Relaxed crystal structures

MoS2 (P63/mmc), relaxed in HSE06+D3:
{"group": "P6_3/mmc", "cell": {"a": 3.118, "c": 11.931}, "sites": [["Mo", "2b", 0, 0, 0.25], ["S", "4f", "1/3", "2/3", 0.1203]]}

WMoS4 (P-6m2), relaxed in HSE06+D3:
{"group": "P-6m2", "cell": {"a": 3.123, "c": 11.966}, "sites": [["Mo", "1a", 0, 0, 0], ["W", "1b", 0, 0, 0.5], ["S", "2h", "1/3", "2/3", 0.1291], ["S", "2i", "2/3", "1/3", 0.3697]]}

WMoSe4 (P-6m2), relaxed in HSE06+D3:
{"group": "P-6m2", "cell": {"a": 3.242, "c": 12.625}, "sites": [["Mo", "1a", 0, 0, 0], ["W", "1b", 0, 0, 0.5], ["Se", "2h", "1/3", "2/3", 0.1307], ["Se", "2i", "2/3", "1/3", 0.3682]]}

WMoSe2S2 (P-6m2), relaxed in HSE06+D3:
{"group": "P-6m2", "cell": {"a": 3.174, "c": 12.2}, "sites": [["W", "1a", 0, 0, 0], ["Mo", "1d", "1/3", "2/3", 0.5], ["S", "2g", 0, 0, 0.3746], ["Se", "2h", "1/3", "2/3", 0.1387]]}

WMoTe4 (P-6m2), relaxed in HSE06+D3:
{"group": "P-6m2", "cell": {"a": 3.453, "c": 13.771}, "sites": [["Mo", "1a", 0, 0, 0], ["W", "1b", 0, 0, 0.5], ["Te", "2h", "1/3", "2/3", 0.1301], ["Te", "2i", "2/3", "1/3", 0.3689]]}

WMo2Se2S4 (P3m1), relaxed in HSE06+D3:
{"group": "P3m1", "cell": {"a": 3.157, "c": 18.167}, "sites": [["W", "1a", 0, 0, 0], ["Se", "1b", "1/3", "2/3", 0.0935], ["Se", "1b", "1/3", "2/3", 0.9067], ["Mo", "1b", "1/3", "2/3", 0.3365], ["S", "1a", 0, 0, 0.2519], ["S", "1a", 0, 0, 0.4209], ["Mo", "1a", 0, 0, 0.66], ["S", "1c", "2/3", "1/3", 0.5754], ["S", "1c", "2/3", "1/3", 0.7444]]}

Mo2CCl2 (P-3m1), relaxed in HSE06+D3:
{"group": "P-3m1", "cell": {"a": 3.332, "c": 8.214}, "sites": [["C", "1a", 0, 0, 0], ["Mo", "2d", "1/3", "2/3", 0.1141], ["Cl", "2d", "1/3", "2/3", 0.6779]]}

WMo3Se2S6 (P-6m2), relaxed in HSE06+D3:
{"group": "P-6m2", "cell": {"a": 3.143, "c": 24.111}, "sites": [["W", "1a", 0, 0, 0], ["Se", "2h", "1/3", "2/3", 0.0707], ["Mo", "2h", "1/3", "2/3", 0.2539], ["S", "2g", 0, 0, 0.19], ["S", "2g", 0, 0, 0.3178], ["Mo", "1b", 0, 0, 0.5], ["S", "2h", "1/3", "2/3", 0.4361]]}

WMoTe4 (P-6m2), relaxed in HSE06+D3:
{"group": "P-6m2", "cell": {"a": 3.441, "c": 13.448}, "sites": [["W", "1a", 0, 0, 0], ["Mo", "1d", "1/3", "2/3", 0.5], ["Te", "2g", 0, 0, 0.3664], ["Te", "2h", "1/3", "2/3", 0.1347]]}

WMo2Se2S4 (P3m1), relaxed in HSE06+D3:
{"group": "P3m1", "cell": {"a": 3.151, "c": 18.763}, "sites": [["W", "1a", 0, 0, 0], ["Mo", "1a", 0, 0, 0.358], ["Mo", "1b", "1/3", "2/3", 0.6837], ["Se", "1b", "1/3", "2/3", 0.2681], ["Se", "1b", "1/3", "2/3", 0.4478], ["S", "1a", 0, 0, 0.6018], ["S", "1a", 0, 0, 0.7657], ["S", "1b", "1/3", "2/3", 0.0827], ["S", "1b", "1/3", "2/3", 0.9173]]}

WMo2Se2S4 (Cmcm), relaxed in HSE06+D3:
{"group": "Cmcm", "cell": {"a": 9.459, "b": 5.462, "c": 12.149}, "sites": [["W", "4c", 0, 0.3305, 0.25], ["Mo", "8g", 0.3299, 0.341, 0.25], ["Se", "8f", 0, 0.6721, 0.1127], ["S", "16h", 0.3331, 0.6706, 0.1225]]}
